Relaxed surfaces of MnTe (Fm-3m)

Miller indices refer to the conventional cell with roughly a = 5.9 Å. A slab's termination, or an adsorbate's site, needn't be the most stable one. Unless it was free, the lattice is the bulk crystal's, which may come from another functional.

A (111) slab (8 Mn and 8 Te atoms), relaxed in r2SCAN+rVV10:
16
Lattice="4.097 0 0 0 7.0962 0 0 0 27.719" pbc="T T F"
Te 0 2.111 8.614
Te 2.048 5.389 8.635
Mn 0 6.807 9.506
Mn 0 4.233 10.31
Mn 2.048 1.411 10.425
Te 0 0.028 12.192
Te 2.048 3.585 12.23
Mn 0 2.362 13.842
Mn 2.048 5.917 13.877
Te 2.048 1.155 15.527
Te 0 4.694 15.489
Mn 0 6.868 17.294
Mn 2.048 4.046 17.409
Mn 2.048 1.472 18.213
Te 0 2.89 19.084
Te 2.048 6.168 19.105

A (211) slab (18 Mn and 18 Te atoms), relaxed in r2SCAN+rVV10:
36
Lattice="4.097 0 0 0 20.1585 0 0 0 23.7416" pbc="T T F"
Te 0 5.874 6.634
Te 0 15.953 6.634
Te 2.048 2.218 7.811
Te 2.048 12.297 7.811
Mn 2.048 6.757 8.148
Mn 2.048 16.836 8.148
Mn 0 4.062 8.578
Mn 0 14.141 8.578
Mn 0 1.157 9.167
Mn 0 11.237 9.167
Te 0 8.554 9.504
Te 0 18.634 9.504
Te 2.048 5.191 10.478
Te 2.048 15.27 10.478
Mn 2.048 9.828 11.069
Mn 2.048 19.907 11.069
Te 0 1.68 11.871
Mn 0 6.72 11.871
Te 0 11.759 11.871
Mn 0 16.799 11.871
Mn 2.048 3.611 12.673
Mn 2.048 13.691 12.673
Te 2.048 8.248 13.264
Te 2.048 18.327 13.264
Te 0 4.885 14.238
Te 0 14.964 14.238
Mn 0 2.202 14.575
Mn 0 12.282 14.575
Mn 0 9.377 15.164
Mn 0 19.456 15.164
Mn 2.048 6.682 15.593
Mn 2.048 16.762 15.593
Te 2.048 1.142 15.931
Te 2.048 11.221 15.931
Te 0 7.565 17.108
Te 0 17.644 17.108

A (311) slab (16 Mn and 16 Te atoms), relaxed in r2SCAN+rVV10:
32
Lattice="4.097 0 0 0 13.6456 0 0 0 28.2575" pbc="T T F"
Te 2.048 6.29 7.549
Te 0 12.63 7.659
Mn 0 5.045 8.772
Mn 2.048 0.247 8.866
Mn 0 7.818 8.99
Te 0 2.469 9.527
Te 2.048 9.526 9.908
Mn 0 11.546 10.091
Mn 2.048 4.096 10.842
Te 0 6.15 11.339
Te 2.048 13.11 11.55
Mn 0 1.43 12.184
Mn 2.048 8.168 12.339
Te 2.048 3.081 13.359
Te 0 9.892 13.457
Mn 2.048 11.71 14.049
Mn 0 5.011 14.209
Te 2.048 6.829 14.801
Te 0 13.64 14.898
Mn 0 8.553 15.918
Mn 2.048 1.645 16.073
Te 0 3.611 16.708
Te 2.048 10.571 16.919
Mn 0 12.625 17.415
Mn 2.048 5.174 18.166
Te 0 7.195 18.35
Te 2.048 0.606 18.73
Mn 2.048 8.903 19.267
Mn 0 2.828 19.391
Mn 2.048 11.676 19.486
Te 2.048 4.091 20.599
Te 0 10.431 20.709

A (100) slab (10 Mn and 10 Te atoms), relaxed in r2SCAN+rVV10:
20
Lattice="4.097 0 0 0 8.2178 0 0 0 25.8848" pbc="T T F"
Te 0 4.077 7.023
Te 0 8.186 7.023
Mn 2.048 1.971 7.36
Mn 2.048 6.08 7.36
Mn 0 0.079 9.904
Mn 0 4.188 9.904
Te 2.048 2.11 10.101
Te 2.048 6.219 10.101
Mn 2.048 2.043 12.942
Te 0 4.097 12.942
Mn 2.048 6.151 12.942
Te 0 8.206 12.942
Te 2.048 1.975 15.784
Te 2.048 6.084 15.784
Mn 0 4.006 15.981
Mn 0 8.115 15.981
Mn 2.048 2.114 18.524
Mn 2.048 6.223 18.524
Te 0 0.008 18.862
Te 0 4.117 18.862

A (100) slab (14 Mn and 14 Te atoms), relaxed in r2SCAN+rVV10 with the first 12 atoms held:
28
Lattice="4.097 0 0 0 8.2178 0 0 0 31.6872" pbc="T T F"
Mn 2.048 2.043 12.942
Te 0 4.097 12.942
Mn 2.048 6.151 12.942
Te 0 8.206 12.942
Te 2.048 2.031 15.844
Mn 0 4.085 15.844
Te 2.048 6.14 15.844
Mn 0 8.194 15.844
Mn 2.048 2.019 18.745
Te 0 4.073 18.745
Mn 2.048 6.128 18.745
Te 0 8.182 18.745
Te 0 4.087 7
Te 0 8.195 7
Mn 2.048 1.979 7.351
Mn 2.048 6.088 7.351
Mn 0 0.111 9.878
Mn 0 4.22 9.878
Te 2.048 2.142 10.093
Te 2.048 6.251 10.093
Te 2.048 1.92 21.595
Te 2.048 6.029 21.595
Mn 0 3.95 21.81
Mn 0 8.059 21.81
Mn 2.048 2.082 24.336
Mn 2.048 6.191 24.336
Te 0 4.084 24.688
Te 0 8.193 24.688
